Relaxed structures from a DFT study of the reaction GaCl(g) → GaCl* (adsorption of a growth species) on clean InN(0001)-2×2 with In adatoms

They can include metastable forms and reference structures, such as a clean host or a free molecule. Learned potentials proposed many of the starting structures, and made any amorphous part.

A slab (B3F9H9In51N48), relaxed in r2SCAN+rVV10 with the first 45 atoms held:
120
Lattice="12.2549 0 0 -6.1275 10.6131 0 0 0 30" pbc="T T F"
F 3.507 1.156 6
F 9.5 2.459 6
F -0.753 3.46 6
F -2.62 4.693 6
F 3.373 5.997 6
F 5.375 6.998 6
F 3.507 8.231 6
F -2.754 9.535 6
F -0.753 10.536 6
B 4.085 0 6.457
B -2.042 3.538 6.457
B 4.085 7.075 6.457
H 10.213 0 6.987
H 1.021 1.769 6.987
H 7.149 1.769 6.987
H 4.085 3.538 6.987
H 1.021 5.307 6.987
H 7.149 5.307 6.987
H -2.043 7.075 6.987
H -5.106 8.844 6.987
H 1.021 8.844 6.987
N 4.085 0 7.997
N 10.213 0 7.997
N 1.021 1.769 7.997
N 7.149 1.769 7.997
N -2.042 3.538 7.997
N 4.085 3.538 7.997
N 1.021 5.307 7.997
N 7.149 5.307 7.997
N -2.043 7.075 7.997
N 4.085 7.075 7.997
N -5.106 8.844 7.997
N 1.021 8.844 7.997
In 2.042 0 8.685
In 8.17 0 8.685
In -1.021 1.769 8.685
In 5.106 1.769 8.685
In 2.042 3.538 8.685
In 8.17 3.538 8.685
In -1.021 5.307 8.685
In 5.106 5.307 8.685
In -4.085 7.075 8.685
In 2.042 7.075 8.685
In -1.021 8.844 8.685
In 5.106 8.844 8.685
N 2.03 0.007 10.846
N -1.008 1.762 10.846
N 5.111 1.778 10.84
N 2.039 3.532 10.835
N 8.157 3.545 10.846
N -1.016 5.315 10.84
N 5.119 5.299 10.846
N 2.03 7.082 10.846
N 8.167 7.07 10.835
N -1.008 8.837 10.846
N 5.111 8.853 10.84
N 2.039 10.607 10.835
In 4.085 0.001 11.518
In 10.213 0.001 11.545
In 7.149 1.77 11.546
In -2.042 3.538 11.518
In 4.086 3.539 11.546
In 1.021 5.308 11.545
In -2.042 7.076 11.545
In 4.085 7.076 11.518
In -5.106 8.845 11.546
In 1.022 1.769 11.585
In 7.149 5.307 11.585
In 1.022 8.845 11.585
N 4.086 0.001 13.675
N 10.211 0 13.694
N 7.149 1.767 13.694
N -2.042 3.538 13.676
N 4.083 3.538 13.694
N 1.022 5.305 13.694
N -2.044 7.075 13.693
N 4.086 7.077 13.676
N -5.105 8.843 13.694
N 1.023 1.772 13.764
N 7.151 5.31 13.764
N 1.023 8.848 13.764
In 8.188 0.03 14.418
In 5.104 1.766 14.405
In 11.2 1.772 14.404
In 8.19 3.51 14.404
In 2.06 3.568 14.418
In -1.023 5.303 14.405
In 5.073 5.31 14.403
In 2.062 7.048 14.404
In -4.067 7.106 14.418
In -1.055 8.847 14.404
In 5.104 8.841 14.405
In -4.065 10.586 14.404
N 5.106 1.769 16.506
N -1.022 5.306 16.505
N 5.106 8.845 16.505
N 8.192 0.038 16.602
N 11.197 1.771 16.586
N 8.19 3.509 16.586
N 2.063 3.575 16.602
N 5.07 5.31 16.586
N 2.063 7.047 16.586
N -4.062 7.112 16.602
N -1.057 8.846 16.586
N -4.065 10.584 16.585
In 1.022 1.772 16.968
In 7.15 5.31 16.969
In 1.023 8.848 16.968
In 4.085 0 17.424
In 7.143 1.778 17.417
In -2.042 3.538 17.423
In 4.096 3.537 17.414
In 1.015 5.317 17.417
In -2.03 7.074 17.419
In 4.085 7.077 17.426
In -5.111 8.853 17.416
In 4.096 10.612 17.418
In 5.096 1.758 19.386
In -1.029 5.29 19.388
In 5.102 8.833 19.387

A slab (B3ClF9GaH9In51N48), relaxed in r2SCAN+rVV10 with the first 45 atoms held:
122
Lattice="12.2549 0 0 -6.1275 10.6131 0 0 0 30" pbc="T T F"
F 3.507 1.156 6
F 9.5 2.459 6
F -0.753 3.46 6
F -2.62 4.693 6
F 3.373 5.997 6
F 5.375 6.998 6
F 3.507 8.231 6
F -2.754 9.535 6
F -0.753 10.536 6
B 4.085 0 6.457
B -2.042 3.538 6.457
B 4.085 7.075 6.457
H 10.213 0 6.987
H 1.021 1.769 6.987
H 7.149 1.769 6.987
H 4.085 3.538 6.987
H 1.021 5.307 6.987
H 7.149 5.307 6.987
H -2.043 7.075 6.987
H -5.106 8.844 6.987
H 1.021 8.844 6.987
N 4.085 0 7.997
N 10.213 0 7.997
N 1.021 1.769 7.997
N 7.149 1.769 7.997
N -2.042 3.538 7.997
N 4.085 3.538 7.997
N 1.021 5.307 7.997
N 7.149 5.307 7.997
N -2.043 7.075 7.997
N 4.085 7.075 7.997
N -5.106 8.844 7.997
N 1.021 8.844 7.997
In 2.042 0 8.685
In 8.17 0 8.685
In -1.021 1.769 8.685
In 5.106 1.769 8.685
In 2.042 3.538 8.685
In 8.17 3.538 8.685
In -1.021 5.307 8.685
In 5.106 5.307 8.685
In -4.085 7.075 8.685
In 2.042 7.075 8.685
In -1.021 8.844 8.685
In 5.106 8.844 8.685
N 2.032 0.002 10.84
N -1.013 1.761 10.84
N 5.109 1.781 10.841
N 2.042 3.537 10.828
N 8.155 3.545 10.848
N -1.013 5.315 10.841
N 8.167 7.069 10.837
N -1.008 8.835 10.848
N 5.111 8.853 10.843
N 2.039 10.607 10.837
N 5.116 5.299 10.854
N 2.031 7.08 10.854
In 4.085 0.001 11.516
In 10.213 0.004 11.546
In 7.146 1.769 11.544
In -2.042 3.538 11.516
In -2.041 7.074 11.544
In 4.086 7.078 11.525
In -5.104 8.847 11.546
In 1.023 1.771 11.558
In 4.079 3.537 11.554
In 1.024 5.301 11.553
In 7.15 5.308 11.586
In 1.022 8.845 11.586
N 4.084 0.002 13.669
N 10.214 0.007 13.697
N 1.026 1.777 13.708
N 7.147 1.762 13.696
N -2.04 3.538 13.669
N 4.066 3.533 13.706
N 1.027 5.288 13.706
N -2.047 7.071 13.696
N 4.09 7.084 13.697
N -5.1 8.849 13.698
N 7.153 5.311 13.771
N 1.023 8.85 13.771
In 2.052 0.008 14.399
In 8.193 0.034 14.422
In -1.019 1.781 14.398
In 5.101 1.763 14.402
In 8.194 3.503 14.394
In -1.023 5.3 14.402
In 5.072 5.297 14.387
In 2.051 7.041 14.388
In -4.067 7.112 14.423
In -1.063 8.849 14.396
In 5.115 8.858 14.389
In 2.037 3.529 14.465
N 2.062 0.001 16.537
N -1.03 1.785 16.535
N 5.109 1.767 16.508
N -1.025 5.307 16.508
N 5.124 8.872 16.53
N 8.194 0.032 16.619
N 2.042 3.537 16.624
N 8.171 3.497 16.578
N 5.075 5.304 16.583
N 2.056 7.047 16.583
N -4.068 7.113 16.619
N -1.058 8.825 16.579
In 7.158 5.301 16.964
In 1.011 8.848 16.966
In 1.021 1.77 17.346
In 10.213 3.523 17.343
In 4.089 7.083 17.281
In 10.242 0.05 17.354
In 4.076 3.53 17.415
In 1.02 5.295 17.419
In -5.075 8.895 17.356
In -2.055 10.606 17.351
In 7.13 1.775 17.467
In -2.027 7.062 17.468
In 5 1.723 19.393
In -1.009 5.185 19.393
In 5.02 8.687 19.392
Ga 0.243 0.427 19.495
Cl 0.374 0.636 21.667

A slab (B3ClF9GaH9In51N48), relaxed in r2SCAN+rVV10 with the first 45 atoms held:
122
Lattice="12.2549 0 0 -6.1275 10.6131 0 0 0 30" pbc="T T F"
F 3.507 1.156 6
F 9.5 2.459 6
F -0.753 3.46 6
F -2.62 4.693 6
F 3.373 5.997 6
F 5.375 6.998 6
F 3.507 8.231 6
F -2.754 9.535 6
F -0.753 10.536 6
B 4.085 0 6.457
B -2.042 3.538 6.457
B 4.085 7.075 6.457
H 10.213 0 6.987
H 1.021 1.769 6.987
H 7.149 1.769 6.987
H 4.085 3.538 6.987
H 1.021 5.307 6.987
H 7.149 5.307 6.987
H -2.043 7.075 6.987
H -5.106 8.844 6.987
H 1.021 8.844 6.987
N 4.085 0 7.997
N 10.213 0 7.997
N 1.021 1.769 7.997
N 7.149 1.769 7.997
N -2.042 3.538 7.997
N 4.085 3.538 7.997
N 1.021 5.307 7.997
N 7.149 5.307 7.997
N -2.043 7.075 7.997
N 4.085 7.075 7.997
N -5.106 8.844 7.997
N 1.021 8.844 7.997
In 2.042 0 8.685
In 8.17 0 8.685
In -1.021 1.769 8.685
In 5.106 1.769 8.685
In 2.042 3.538 8.685
In 8.17 3.538 8.685
In -1.021 5.307 8.685
In 5.106 5.307 8.685
In -4.085 7.075 8.685
In 2.042 7.075 8.685
In -1.021 8.844 8.685
In 5.106 8.844 8.685
N 2.032 0.003 10.84
N -1.014 1.762 10.837
N 5.11 1.778 10.843
N 2.041 3.536 10.829
N -1.018 5.312 10.841
N 5.118 5.3 10.847
N 2.031 7.084 10.847
N 8.168 7.068 10.836
N -1.008 8.837 10.847
N 5.109 8.856 10.841
N 2.04 10.609 10.842
N 8.159 3.542 10.853
In -2.037 3.533 11.528
In 4.082 3.54 11.547
In 1.021 5.307 11.544
In -2.04 7.075 11.545
In 4.087 7.078 11.518
In -5.107 8.845 11.544
In -2.045 10.612 11.52
In 10.218 0.007 11.554
In 1.018 1.769 11.559
In 7.146 1.77 11.552
In 7.148 5.306 11.584
In 1.021 8.844 11.586
N 10.223 0.014 13.705
N 1.015 1.77 13.709
N 7.141 1.767 13.715
N -2.028 3.525 13.688
N 4.074 3.539 13.698
N 1.022 5.304 13.69
N -2.038 7.075 13.696
N 4.091 7.076 13.678
N -5.106 8.844 13.69
N -2.049 10.612 13.679
N 7.147 5.308 13.768
N 1.02 8.845 13.77
In 2.038 0 14.398
In 8.198 0.022 14.399
In 5.086 1.767 14.389
In 2.032 3.538 14.412
In 8.202 3.516 14.388
In -1.019 5.301 14.404
In 5.066 5.307 14.412
In 2.067 7.041 14.398
In -4.064 7.108 14.404
In -1.061 8.85 14.414
In 5.106 8.845 14.403
In -1.013 1.772 14.46
N 5.068 1.768 16.53
N 2.03 3.551 16.549
N -1.026 5.309 16.51
N 5.099 8.845 16.51
N -4.09 10.597 16.536
N 8.187 0.026 16.593
N -1.022 1.772 16.62
N 8.189 3.509 16.583
N 5.065 5.301 16.608
N -4.05 7.09 16.588
N 2.084 7.055 16.583
N -1.061 8.85 16.612
In 7.146 5.31 16.97
In 1.022 8.832 16.971
In 7.135 1.769 17.277
In 1.029 5.303 17.336
In -5.1 8.85 17.313
In 10.223 0.013 17.432
In 1.014 1.764 17.353
In -2.034 3.532 17.431
In 4.027 3.541 17.358
In -2.097 10.609 17.363
In -2.034 7.06 17.473
In 4.097 7.089 17.481
In 5.284 1.78 19.396
In -0.921 5.234 19.397
In 5.211 8.93 19.396
Ga 2.57 1.743 19.502
Cl 2.315 1.722 21.674

A slab (B3ClF9GaH9In51N48), relaxed in r2SCAN+rVV10 with the first 45 atoms held:
122
Lattice="12.2549 0 0 -6.1275 10.6131 0 0 0 30" pbc="T T F"
F 3.507 1.156 6
F 9.5 2.459 6
F -0.753 3.46 6
F -2.62 4.693 6
F 3.373 5.997 6
F 5.375 6.998 6
F 3.507 8.231 6
F -2.754 9.535 6
F -0.753 10.536 6
B 4.085 0 6.457
B -2.042 3.538 6.457
B 4.085 7.075 6.457
H 10.213 0 6.987
H 1.021 1.769 6.987
H 7.149 1.769 6.987
H 4.085 3.538 6.987
H 1.021 5.307 6.987
H 7.149 5.307 6.987
H -2.043 7.075 6.987
H -5.106 8.844 6.987
H 1.021 8.844 6.987
N 4.085 0 7.997
N 10.213 0 7.997
N 1.021 1.769 7.997
N 7.149 1.769 7.997
N -2.042 3.538 7.997
N 4.085 3.538 7.997
N 1.021 5.307 7.997
N 7.149 5.307 7.997
N -2.043 7.075 7.997
N 4.085 7.075 7.997
N -5.106 8.844 7.997
N 1.021 8.844 7.997
In 2.042 0 8.685
In 8.17 0 8.685
In -1.021 1.769 8.685
In 5.106 1.769 8.685
In 2.042 3.538 8.685
In 8.17 3.538 8.685
In -1.021 5.307 8.685
In 5.106 5.307 8.685
In -4.085 7.075 8.685
In 2.042 7.075 8.685
In -1.021 8.844 8.685
In 5.106 8.844 8.685
N 5.119 1.772 10.841
N 2.031 3.529 10.835
N 8.165 3.533 10.839
N -1.023 5.315 10.843
N 5.114 5.299 10.843
N -4.08 7.081 10.828
N 2.022 7.086 10.846
N 5.118 8.858 10.84
N 2.04 10.607 10.843
N 2.031 0.007 10.854
N -1.012 1.758 10.851
N -1.011 8.84 10.851
In 4.086 0.003 11.527
In -2.042 3.535 11.529
In 4.082 3.53 11.527
In 1.016 5.308 11.539
In 7.162 5.306 11.538
In 4.081 7.084 11.501
In 1.015 1.765 11.59
In 7.153 1.772 11.559
In -2.041 7.079 11.556
In -5.102 8.842 11.558
In 1.016 8.848 11.592
In 4.086 10.611 11.554
N 4.087 0.014 13.695
N 7.159 1.779 13.718
N 4.077 3.525 13.673
N 10.213 3.533 13.69
N 1.017 5.306 13.689
N 7.175 5.309 13.685
N -2.044 7.081 13.709
N 4.078 7.088 13.654
N -5.097 8.831 13.715
N 4.085 10.599 13.713
N 1.01 1.766 13.778
N 1.011 8.85 13.781
In 5.111 5.31 14.306
In 8.186 0.028 14.421
In 5.11 1.78 14.405
In 11.186 1.765 14.425
In 2.055 3.569 14.396
In 8.183 3.552 14.425
In -1.024 5.304 14.409
In 2.061 7.045 14.392
In -4.077 7.063 14.434
In 5.11 8.826 14.406
In -1.069 8.856 14.427
In -4.067 10.585 14.408
N 5.109 5.307 16.409
N 5.112 1.808 16.544
N -1.02 5.303 16.514
N 5.112 8.799 16.543
N 8.189 0.017 16.622
N 11.176 1.716 16.627
N 2.04 3.572 16.581
N 8.196 3.557 16.587
N 2.045 7.038 16.581
N -4.063 7.057 16.591
N -1.08 8.897 16.628
N -4.066 10.592 16.609
In 1.003 1.776 16.969
In 1.003 8.829 16.975
In 7.183 1.809 17.324
In 4.084 3.618 17.289
In 7.126 5.306 17.313
In 4.088 6.991 17.303
In -5.072 8.806 17.336
In -2.04 3.531 17.408
In -2.043 7.079 17.404
In 4.074 0.071 17.474
In 1.004 5.305 17.468
In 4.081 10.537 17.469
In 5.24 2.001 19.419
In -1.097 5.313 19.402
Ga 5.452 5.278 19.432
In 5.234 8.615 19.425
Cl 5.211 5.293 21.615

A slab (B3ClF9GaH9In51N48), relaxed in r2SCAN+rVV10 with the first 45 atoms held:
122
Lattice="12.2549 0 0 -6.1275 10.6131 0 0 0 30" pbc="T T F"
F 3.507 1.156 6
F 9.5 2.459 6
F -0.753 3.46 6
F -2.62 4.693 6
F 3.373 5.997 6
F 5.375 6.998 6
F 3.507 8.231 6
F -2.754 9.535 6
F -0.753 10.536 6
B 4.085 0 6.457
B -2.042 3.538 6.457
B 4.085 7.075 6.457
H 10.213 0 6.987
H 1.021 1.769 6.987
H 7.149 1.769 6.987
H 4.085 3.538 6.987
H 1.021 5.307 6.987
H 7.149 5.307 6.987
H -2.043 7.075 6.987
H -5.106 8.844 6.987
H 1.021 8.844 6.987
N 4.085 0 7.997
N 10.213 0 7.997
N 1.021 1.769 7.997
N 7.149 1.769 7.997
N -2.042 3.538 7.997
N 4.085 3.538 7.997
N 1.021 5.307 7.997
N 7.149 5.307 7.997
N -2.043 7.075 7.997
N 4.085 7.075 7.997
N -5.106 8.844 7.997
N 1.021 8.844 7.997
In 2.042 0 8.685
In 8.17 0 8.685
In -1.021 1.769 8.685
In 5.106 1.769 8.685
In 2.042 3.538 8.685
In 8.17 3.538 8.685
In -1.021 5.307 8.685
In 5.106 5.307 8.685
In -4.085 7.075 8.685
In 2.042 7.075 8.685
In -1.021 8.844 8.685
In 5.106 8.844 8.685
N -1.001 1.768 10.846
N 5.103 1.774 10.84
N 2.043 3.533 10.84
N 8.159 3.554 10.846
N -1.014 5.321 10.843
N 2.035 7.069 10.839
N 8.165 7.073 10.84
N -1.023 8.835 10.839
N 5.111 8.844 10.841
N 2.041 10.611 10.832
N 2.029 0.006 10.854
N 5.119 5.298 10.854
In 10.222 0.001 11.529
In 7.144 1.778 11.529
In -2.04 3.543 11.514
In 4.081 7.073 11.531
In 1.014 8.832 11.539
In -2.042 10.609 11.532
In 1.027 1.772 11.591
In 4.088 3.536 11.553
In 1.023 5.305 11.557
In 7.149 5.313 11.592
In -2.045 7.077 11.557
In 7.146 8.846 11.553
N 10.224 0.001 13.674
N 7.143 1.779 13.674
N -2.04 3.543 13.673
N 4.096 3.529 13.712
N 1.027 5.3 13.709
N -2.051 7.078 13.71
N 4.07 7.073 13.698
N 1.008 8.823 13.687
N 7.135 8.849 13.712
N -2.037 10.6 13.698
N 1.032 1.779 13.78
N 7.153 5.321 13.78
In 2.038 10.606 14.317
In 5.115 1.754 14.406
In 11.2 1.777 14.391
In 8.194 3.511 14.393
In 2.075 3.573 14.435
In -1.022 5.306 14.408
In 5.073 5.31 14.41
In -4.071 7.12 14.436
In 2.03 7.074 14.426
In -1.017 8.834 14.427
In 5.089 8.844 14.403
In -4.065 10.586 14.409
N 2.037 10.602 16.419
N 5.142 1.738 16.544
N -1.024 5.304 16.517
N 5.061 8.858 16.544
N 11.203 1.789 16.582
N 8.202 3.519 16.583
N 2.124 3.555 16.636
N 5.078 5.299 16.612
N 2.013 7.059 16.587
N -4.111 7.154 16.636
N -1.022 8.813 16.588
N -4.078 10.585 16.611
In 1.021 1.785 16.976
In 7.163 5.312 16.976
In 10.141 0.039 17.286
In 7.219 1.723 17.297
In 4.031 7.063 17.324
In 1.024 8.853 17.328
In -2.027 10.563 17.33
In 1.026 5.293 17.395
In -2.057 7.074 17.396
In 4.163 3.503 17.48
In -2.033 3.556 17.476
In 7.08 8.894 17.476
In 5.248 1.519 19.434
In -0.954 5.423 19.41
In 4.829 8.836 19.432
Ga 1.915 10.313 19.435
Cl 1.999 10.505 21.623

A slab (B3ClF9GaH9In51N48), relaxed in r2SCAN+rVV10 with the first 45 atoms held:
122
Lattice="12.2549 0 0 -6.1275 10.6131 0 0 0 30" pbc="T T F"
F 3.507 1.156 6
F 9.5 2.459 6
F -0.753 3.46 6
F -2.62 4.693 6
F 3.373 5.997 6
F 5.375 6.998 6
F 3.507 8.231 6
F -2.754 9.535 6
F -0.753 10.536 6
B 4.085 0 6.457
B -2.042 3.538 6.457
B 4.085 7.075 6.457
H 10.213 0 6.987
H 1.021 1.769 6.987
H 7.149 1.769 6.987
H 4.085 3.538 6.987
H 1.021 5.307 6.987
H 7.149 5.307 6.987
H -2.043 7.075 6.987
H -5.106 8.844 6.987
H 1.021 8.844 6.987
N 4.085 0 7.997
N 10.213 0 7.997
N 1.021 1.769 7.997
N 7.149 1.769 7.997
N -2.042 3.538 7.997
N 4.085 3.538 7.997
N 1.021 5.307 7.997
N 7.149 5.307 7.997
N -2.043 7.075 7.997
N 4.085 7.075 7.997
N -5.106 8.844 7.997
N 1.021 8.844 7.997
In 2.042 0 8.685
In 8.17 0 8.685
In -1.021 1.769 8.685
In 5.106 1.769 8.685
In 2.042 3.538 8.685
In 8.17 3.538 8.685
In -1.021 5.307 8.685
In 5.106 5.307 8.685
In -4.085 7.075 8.685
In 2.042 7.075 8.685
In -1.021 8.844 8.685
In 5.106 8.844 8.685
N 2.029 0.01 10.849
N -1.014 1.765 10.849
N 5.113 1.781 10.839
N 2.04 3.537 10.839
N 8.158 3.539 10.85
N -1.015 5.312 10.84
N 5.113 5.297 10.85
N 2.035 7.079 10.849
N 8.164 7.066 10.839
N -1.005 8.838 10.849
N 5.107 8.853 10.84
N 2.044 10.611 10.839
In 4.088 0.005 11.508
In 10.217 0.001 11.549
In -2.044 3.542 11.524
In 1.019 5.311 11.549
In -2.039 7.073 11.534
In 4.089 7.076 11.523
In 7.144 8.846 11.534
In 1.016 1.777 11.578
In 7.146 1.767 11.55
In 4.085 3.535 11.55
In 7.144 5.297 11.578
In 1.031 8.844 11.577
N 4.091 0.011 13.67
N 7.14 1.758 13.708
N 4.08 3.525 13.709
N -2.045 3.552 13.691
N 1.013 5.315 13.707
N -2.039 7.069 13.686
N 4.098 7.08 13.691
N 7.142 8.844 13.686
N 4.096 10.61 13.707
N 1.011 1.788 13.761
N 7.138 5.288 13.764
N 1.043 8.845 13.761
In 8.199 0.028 14.413
In 5.101 1.761 14.433
In 11.192 1.782 14.405
In 8.185 3.497 14.405
In 2.052 3.577 14.413
In -1.026 5.312 14.429
In 5.063 5.3 14.405
In 2.075 7.045 14.405
In -4.075 7.093 14.359
In -1.042 8.85 14.354
In 5.113 8.843 14.428
In -4.07 10.597 14.355
N -4.083 7.077 16.524
N -1.029 8.85 16.521
N -4.076 10.609 16.522
N 8.232 0.018 16.605
N 5.09 1.742 16.576
N 11.181 1.814 16.601
N 8.162 3.471 16.602
N 2.026 3.601 16.606
N -1.039 5.339 16.57
N 5.053 5.266 16.603
N 2.108 7.053 16.6
N 5.144 8.846 16.569
In 1.011 1.782 16.93
In 7.138 5.288 16.922
In 1.038 8.841 16.929
In 10.26 0.028 17.439
In 7.152 1.711 17.436
In 4.033 3.512 17.435
In 10.171 3.571 17.447
In 1.02 5.362 17.442
In -2.059 7.108 17.352
In 4.135 7.055 17.446
In -5.069 8.845 17.354
In -2.058 10.586 17.378
Ga -3.071 8.824 19.364
In 5.127 1.806 19.492
In -1.007 5.299 19.503
In 5.091 8.853 19.498
Cl -3.066 8.824 21.541

A slab (B3ClF9GaH9In51N48), relaxed in r2SCAN+rVV10 with the first 45 atoms held:
122
Lattice="12.2549 0 0 -6.1275 10.6131 0 0 0 30" pbc="T T F"
F 3.507 1.156 6
F 9.5 2.459 6
F -0.753 3.46 6
F -2.62 4.693 6
F 3.373 5.997 6
F 5.375 6.998 6
F 3.507 8.231 6
F -2.754 9.535 6
F -0.753 10.536 6
B 4.085 0 6.457
B -2.042 3.538 6.457
B 4.085 7.075 6.457
H 10.213 0 6.987
H 1.021 1.769 6.987
H 7.149 1.769 6.987
H 4.085 3.538 6.987
H 1.021 5.307 6.987
H 7.149 5.307 6.987
H -2.043 7.075 6.987
H -5.106 8.844 6.987
H 1.021 8.844 6.987
N 4.085 0 7.997
N 10.213 0 7.997
N 1.021 1.769 7.997
N 7.149 1.769 7.997
N -2.042 3.538 7.997
N 4.085 3.538 7.997
N 1.021 5.307 7.997
N 7.149 5.307 7.997
N -2.043 7.075 7.997
N 4.085 7.075 7.997
N -5.106 8.844 7.997
N 1.021 8.844 7.997
In 2.042 0 8.685
In 8.17 0 8.685
In -1.021 1.769 8.685
In 5.106 1.769 8.685
In 2.042 3.538 8.685
In 8.17 3.538 8.685
In -1.021 5.307 8.685
In 5.106 5.307 8.685
In -4.085 7.075 8.685
In 2.042 7.075 8.685
In -1.021 8.844 8.685
In 5.106 8.844 8.685
N 2.026 0.007 10.841
N -1.011 1.761 10.843
N 5.11 1.777 10.843
N 2.035 3.532 10.83
N 8.16 3.549 10.848
N -1.016 5.315 10.841
N 5.12 5.302 10.844
N 2.031 7.081 10.85
N 8.168 7.072 10.839
N -1.007 8.836 10.845
N 5.111 8.853 10.841
N 2.042 10.603 10.837
In 7.154 1.769 11.536
In -2.038 3.537 11.522
In 4.079 3.544 11.537
In 1.022 5.304 11.549
In -2.039 7.076 11.547
In 4.087 7.076 11.521
In -5.107 8.849 11.548
In -2.048 10.609 11.513
In 10.217 0.003 11.55
In 1.019 1.77 11.581
In 7.147 5.309 11.586
In 1.021 8.842 11.588
N 10.218 0.003 13.701
N 1.018 1.772 13.749
N 7.159 1.767 13.686
N -2.033 3.536 13.68
N 4.069 3.546 13.682
N 1.023 5.295 13.697
N -2.037 7.08 13.699
N 4.092 7.072 13.68
N -5.106 8.852 13.696
N -2.056 10.606 13.668
N 7.145 5.313 13.77
N 1.02 8.843 13.774
In 8.194 0.025 14.405
In 5.097 1.769 14.351
In 11.213 1.772 14.432
In 8.198 3.515 14.387
In 2.05 3.55 14.436
In -1.02 5.305 14.412
In 5.065 5.3 14.414
In 2.066 7.036 14.397
In -4.066 7.115 14.405
In 5.106 8.839 14.413
In -1.061 8.856 14.414
In -4.079 10.603 14.42
N 5.108 1.768 16.463
N -1.02 5.312 16.512
N 5.104 8.833 16.513
N 8.187 0.03 16.599
N 11.198 1.769 16.603
N 8.19 3.508 16.577
N 2.071 3.554 16.604
N 5.068 5.276 16.611
N 2.072 7.034 16.578
N -4.058 7.113 16.583
N -1.056 8.871 16.615
N -4.063 10.596 16.59
In 7.157 5.319 16.95
In 1.034 8.824 16.956
In 1.006 1.77 17.116
In 7.108 1.773 17.282
In 4.113 0.048 17.374
In -2.04 3.542 17.434
In 4.119 3.486 17.407
In 1.026 5.298 17.405
In -2.042 7.08 17.448
In -5.104 8.853 17.401
In 4.094 10.606 17.441
In 4.086 7.063 17.453
In -0.998 5.303 19.382
In 5.135 8.834 19.383
Ga 3.506 1.726 19.49
Cl 1.229 1.766 19.771
In 5.992 1.916 19.99

A slab (B3ClF9GaH9In51N48), relaxed in r2SCAN+rVV10 with the first 45 atoms held:
122
Lattice="12.2549 0 0 -6.1275 10.6131 0 0 0 30" pbc="T T F"
F 3.507 1.156 6
F 9.5 2.459 6
F -0.753 3.46 6
F -2.62 4.693 6
F 3.373 5.997 6
F 5.375 6.998 6
F 3.507 8.231 6
F -2.754 9.535 6
F -0.753 10.536 6
B 4.085 0 6.457
B -2.042 3.538 6.457
B 4.085 7.075 6.457
H 10.213 0 6.987
H 1.021 1.769 6.987
H 7.149 1.769 6.987
H 4.085 3.538 6.987
H 1.021 5.307 6.987
H 7.149 5.307 6.987
H -2.043 7.075 6.987
H -5.106 8.844 6.987
H 1.021 8.844 6.987
N 4.085 0 7.997
N 10.213 0 7.997
N 1.021 1.769 7.997
N 7.149 1.769 7.997
N -2.042 3.538 7.997
N 4.085 3.538 7.997
N 1.021 5.307 7.997
N 7.149 5.307 7.997
N -2.043 7.075 7.997
N 4.085 7.075 7.997
N -5.106 8.844 7.997
N 1.021 8.844 7.997
In 2.042 0 8.685
In 8.17 0 8.685
In -1.021 1.769 8.685
In 5.106 1.769 8.685
In 2.042 3.538 8.685
In 8.17 3.538 8.685
In -1.021 5.307 8.685
In 5.106 5.307 8.685
In -4.085 7.075 8.685
In 2.042 7.075 8.685
In -1.021 8.844 8.685
In 5.106 8.844 8.685
N 2.025 0.007 10.848
N -1.01 1.762 10.85
N 5.111 1.779 10.843
N 2.037 3.531 10.834
N 8.159 3.548 10.841
N -1.017 5.315 10.841
N 5.121 5.302 10.841
N 2.031 7.081 10.85
N 8.167 7.071 10.833
N -1.007 8.833 10.848
N 5.111 8.853 10.841
N 2.04 10.605 10.834
In 7.156 1.773 11.538
In 4.085 3.547 11.539
In 10.209 3.539 11.522
In 1.02 5.306 11.547
In -2.045 7.073 11.549
In 4.088 7.074 11.522
In 7.148 8.841 11.55
In -2.044 10.61 11.51
In 4.085 10.612 11.547
In 1.02 1.771 11.587
In 7.15 5.308 11.581
In 1.024 8.845 11.587
N 7.163 1.775 13.683
N 10.204 3.542 13.679
N 4.084 3.554 13.685
N 1.022 5.297 13.698
N 7.152 5.312 13.749
N -2.05 7.07 13.699
N 4.094 7.071 13.678
N 7.149 8.836 13.7
N -2.046 10.606 13.669
N 4.076 10.609 13.698
N 1.021 1.776 13.773
N 1.028 8.847 13.772
In 8.182 0.04 14.425
In 5.11 1.772 14.354
In 11.188 1.774 14.396
In 8.18 3.527 14.424
In 2.07 3.568 14.423
In -1.023 5.301 14.41
In 5.093 5.312 14.422
In 2.071 7.039 14.396
In -4.075 7.093 14.439
In -1.055 8.839 14.39
In 5.102 8.841 14.411
In -4.071 10.582 14.392
N 5.104 1.764 16.466
N -1.013 5.301 16.51
N 5.098 8.846 16.511
N 8.164 0.045 16.621
N 11.183 1.765 16.577
N 8.172 3.505 16.593
N 2.081 3.555 16.622
N 5.079 5.294 16.593
N 2.065 7.032 16.576
N -4.068 7.105 16.61
N -1.057 8.845 16.582
N -4.064 10.585 16.586
In 0.999 1.766 16.954
In 1.029 8.826 16.951
In 7.156 5.316 17.114
In 4.107 0.033 17.297
In 7.09 1.767 17.401
In 4.111 3.488 17.38
In 10.2 3.538 17.406
In -2.036 7.069 17.429
In 4.089 7.067 17.41
In 7.14 8.847 17.428
In 10.207 0.004 17.453
In 1.026 5.307 17.451
In -1.037 5.28 19.378
In 5.093 8.819 19.378
Ga 5.885 3.159 19.483
Cl 7.039 5.124 19.767
In 4.727 0.951 20.006
